Relaxed structures: Im-3m Li(110) on Pm-3m HoTl(110)

9 cells of Li(110) on 4 of HoTl(110), with [1-11] along [1-12]; the film is strained by +1.3% and +1.3% in the plane and −0.9% along its normal. The learned potential PET-MAD placed the film on the substrate, for up to three pairs of terminations. DFT then relaxed up to 6 Å on each side of the interface, with the rest of the substrate held and the rest of the film rigid, and the same atoms of each slab alone.

The interface (Ho20Li45Tl20), relaxed in r2SCAN+rVV10:
85
Lattice="7.4621 5.2765 0 -7.4621 5.2765 0 0 0 36" pbc="T T F"
Tl -1.873 2.643 6.548
Tl 1.858 2.643 6.548
Tl -1.873 7.92 6.548
Tl 1.858 7.92 6.548
Ho -0.007 0.007 6.654
Ho -3.738 5.284 6.654
Ho -0.007 5.284 6.654
Ho 3.724 5.284 6.654
Tl -5.6 5.284 9.344
Tl -1.869 5.284 9.344
Tl 1.862 5.284 9.344
Tl 5.593 5.284 9.344
Ho -3.733 2.643 9.351
Ho -0.002 2.643 9.351
Ho 3.729 2.643 9.351
Ho -0.002 7.919 9.351
Ho 0 0 12.018
Tl -1.865 2.638 12.018
Tl 1.865 2.638 12.018
Ho -3.731 5.277 12.018
Ho 0 5.277 12.018
Ho 3.731 5.277 12.018
Tl -1.865 7.915 12.018
Tl 1.865 7.915 12.018
Tl -5.627 5.225 14.619
Tl -1.87 5.222 14.613
Tl 1.893 5.21 14.616
Tl 5.595 5.212 14.642
Ho -0.024 7.865 14.737
Ho 3.751 7.856 14.728
Ho -0.006 2.575 14.754
Ho -3.728 7.864 14.757
Ho -3.777 5.241 17.241
Ho 0.026 5.189 17.229
Ho 3.789 5.164 17.331
Ho -0.064 10.485 17.333
Tl 1.89 7.818 17.398
Tl 1.836 2.559 17.543
Tl -1.913 2.638 17.591
Tl -1.839 7.763 17.634
Li 0.382 7.43 19.688
Li 0.134 2.891 19.756
Li -4.237 3.127 19.754
Li -3.923 7.624 19.758
Li -1.879 5.268 19.871
Li 2.171 5.109 19.991
Li -5.965 5.469 20.009
Li 5.254 6.561 20.04
Li -1.619 9.288 20.036
Li -1.647 3.591 22.333
Li -4.423 5.068 22.338
Li 0.639 5.509 22.331
Li -2.145 6.985 22.335
Li -0.563 0.789 22.369
Li 1.826 2.648 22.356
Li 4.205 4.494 22.36
Li 3.258 7.185 22.41
Li 0.435 8.657 22.368
Li 0.178 3.242 24.794
Li -3.139 4.415 24.794
Li 2.665 5.001 24.794
Li -6.455 5.588 24.794
Li -0.651 6.174 24.794
Li 5.153 6.76 24.794
Li -3.968 7.346 24.794
Li 1.836 7.933 24.794
Li -1.48 9.105 24.794
Li -0.656 0.889 27.194
Li 1.831 2.647 27.194
Li -1.485 3.82 27.194
Li 4.319 4.406 27.194
Li -4.802 4.993 27.194
Li 1.002 5.579 27.194
Li -2.314 6.751 27.194
Li 3.49 7.338 27.194
Li 0.173 8.51 27.194
Li 0.169 3.242 29.542
Li -3.148 4.414 29.542
Li 2.656 5 29.542
Li -6.464 5.587 29.542
Li -0.661 6.173 29.542
Li 5.143 6.759 29.542
Li -3.977 7.346 29.542
Li 1.827 7.932 29.542
Li -1.49 9.104 29.542

The strained slab of Im-3m Li(110) alone (Li45), relaxed in r2SCAN+rVV10:
45
Lattice="7.4621 5.2765 0 -7.4621 5.2765 0 0 0 23.04" pbc="T T F"
Li 0.168 3.257 6.775
Li -3.148 4.429 6.775
Li 2.656 5.016 6.775
Li -6.465 5.602 6.775
Li -0.661 6.188 6.775
Li 5.143 6.774 6.775
Li -3.977 7.361 6.775
Li 1.827 7.947 6.775
Li -1.49 9.119 6.775
Li -0.655 0.906 9.121
Li 1.832 2.665 9.121
Li -1.484 3.838 9.121
Li 4.32 4.424 9.121
Li -4.801 5.01 9.121
Li 1.003 5.596 9.121
Li -2.313 6.769 9.121
Li 3.49 7.355 9.121
Li 0.174 8.528 9.121
Li 0.178 3.256 11.517
Li -3.138 4.429 11.517
Li 2.665 5.015 11.517
Li -6.455 5.602 11.517
Li -0.651 6.188 11.517
Li 5.153 6.774 11.517
Li -3.968 7.36 11.517
Li 1.836 7.947 11.517
Li -1.48 9.119 11.517
Li -0.656 0.903 13.917
Li 1.831 2.662 13.917
Li -1.485 3.834 13.917
Li 4.319 4.42 13.917
Li -4.802 5.007 13.917
Li 1.002 5.593 13.917
Li -2.314 6.765 13.917
Li 3.49 7.352 13.917
Li 0.173 8.524 13.917
Li 0.169 3.256 16.265
Li -3.148 4.428 16.265
Li 2.656 5.014 16.265
Li -6.464 5.601 16.265
Li -0.661 6.187 16.265
Li 5.143 6.773 16.265
Li -3.977 7.36 16.265
Li 1.827 7.946 16.265
Li -1.49 9.118 16.265
